Relaxed structures: I-42m Cu2ZnGeS4(001) on I41/a SrMoO4(001)

1 cell of Cu2ZnGeS4(001) on 1 of SrMoO4(001), with [010] along [100]; the film is strained by +2.5% and +2.5% in the plane and −3.1% along its normal. The learned potential PET-MAD placed the film on the substrate, for up to three pairs of terminations. DFT then relaxed up to 6 Å on each side of the interface, with the rest of the substrate held and the rest of the film rigid, and the same atoms of each slab alone.

The interface (10 Cu, 5 Ge, 7 Mo, 28 O, 20 S, 7 Sr and 5 Zn atoms), relaxed in r2SCAN+rVV10:
82
Lattice="5.3917 0 0 0 5.3917 0 0 0 60.48" pbc="T T F"
O 4.553 1.185 7.683
O 0.833 4.214 7.681
Mo 5.388 0.002 8.67
Sr 2.691 2.696 8.651
O 1.288 0.849 9.591
O 4.1 4.542 9.59
O 4.12 1.903 10.609
O 1.27 3.488 10.61
Sr 2.694 0 11.576
Mo 5.391 2.695 11.568
O 0.76 1.437 12.556
O 4.63 3.954 12.555
O 3.457 1.424 13.577
O 1.934 3.968 13.577
Sr 0 0 14.557
Mo 2.696 2.696 14.557
O 1.424 1.934 15.537
O 3.968 3.457 15.537
O 3.968 0.761 16.551
O 1.424 4.63 16.551
Mo 2.696 0 17.531
Sr 0 2.696 17.531
O 1.934 1.272 18.511
O 3.457 4.12 18.511
O 4.63 1.272 19.524
O 0.761 4.12 19.524
Mo 0 0 20.504
Sr 2.696 2.696 20.504
O 1.272 0.761 21.484
O 4.12 4.63 21.484
O 4.138 1.934 22.505
O 1.255 3.457 22.505
Mo 0.001 2.695 23.5
Sr 2.697 5.391 23.464
O 0.797 1.436 24.472
O 4.6 3.956 24.472
O 3.529 1.39 25.419
O 1.871 4.002 25.424
Mo 2.701 2.695 26.317
Sr 0.004 -0.001 26.489
O 1.471 1.917 27.321
O 3.935 3.468 27.321
Cu 0.007 2.693 28.727
S 4.031 1.13 29.39
S 1.378 4.255 29.39
Zn 2.704 2.693 30.643
Ge 0.009 5.388 30.756
S 1.315 1.323 32.035
S 4.095 4.062 32.035
Cu 0.01 2.694 33.297
Cu 2.706 5.389 33.28
S 4.01 1.393 34.542
S 1.403 3.993 34.541
Ge 2.703 2.689 35.853
Zn 0.007 5.385 35.851
S 1.401 1.386 37.164
S 4.001 3.994 37.166
Cu 0.011 2.693 38.414
Cu 2.705 5.389 38.414
S 4.099 1.297 39.666
S 1.314 4.089 39.666
Zn 2.702 2.689 40.976
Ge 0.007 5.385 40.978
S 1.306 1.298 42.291
S 4.097 4.082 42.289
Cu 0.009 2.693 43.539
Cu 2.707 5.389 43.538
S 4.01 1.393 44.791
S 1.403 3.993 44.791
Ge 2.703 2.689 46.102
Zn 0.007 5.385 46.101
S 1.401 1.386 47.414
S 4.001 3.994 47.416
Cu 2.708 0.001 48.682
Cu 0.012 2.693 48.655
S 4.105 1.312 49.913
S 1.306 4.078 49.914
Ge 0.007 5.387 51.239
Zn 2.703 2.692 51.278
S 1.418 1.147 52.584
S 3.986 4.239 52.584
Cu 5.388 2.684 52.808

The strained slab of I-42m Cu2ZnGeS4(001) alone (10 Cu, 5 Ge, 20 S and 5 Zn atoms), relaxed in r2SCAN+rVV10:
40
Lattice="5.3917 0 0 0 5.3917 0 0 0 38.4" pbc="T T F"
Cu 0.011 2.692 7.345
S 3.989 1.146 7.583
S 1.426 4.237 7.583
Zn 2.707 2.692 8.903
Ge 0.012 5.388 8.935
S 1.308 1.303 10.263
S 4.105 4.081 10.262
Cu 0.012 2.692 11.511
Cu 2.708 5.388 11.508
S 4.009 1.394 12.763
S 1.402 3.994 12.763
Ge 2.702 2.69 14.074
Zn 0.006 5.386 14.073
S 1.4 1.387 15.386
S 4.001 3.995 15.388
Cu 0.01 2.694 16.635
Cu 2.704 5.39 16.636
S 4.098 1.298 17.887
S 1.313 4.09 17.888
Zn 2.702 2.69 19.198
Ge 0.006 5.386 19.199
S 1.305 1.299 20.512
S 4.096 4.083 20.511
Cu 0.009 2.694 21.76
Cu 2.706 5.39 21.76
S 4.009 1.394 23.012
S 1.402 3.994 23.012
Ge 2.702 2.69 24.324
Zn 0.006 5.386 24.322
S 1.4 1.387 25.635
S 4.001 3.995 25.637
Cu 2.707 0.002 26.904
Cu 0.011 2.695 26.876
S 4.104 1.313 28.134
S 1.305 4.079 28.135
Zn 2.702 2.692 29.5
Ge 0.006 5.388 29.461
S 1.418 1.148 30.805
S 3.986 4.24 30.805
Cu 5.387 2.685 31.029
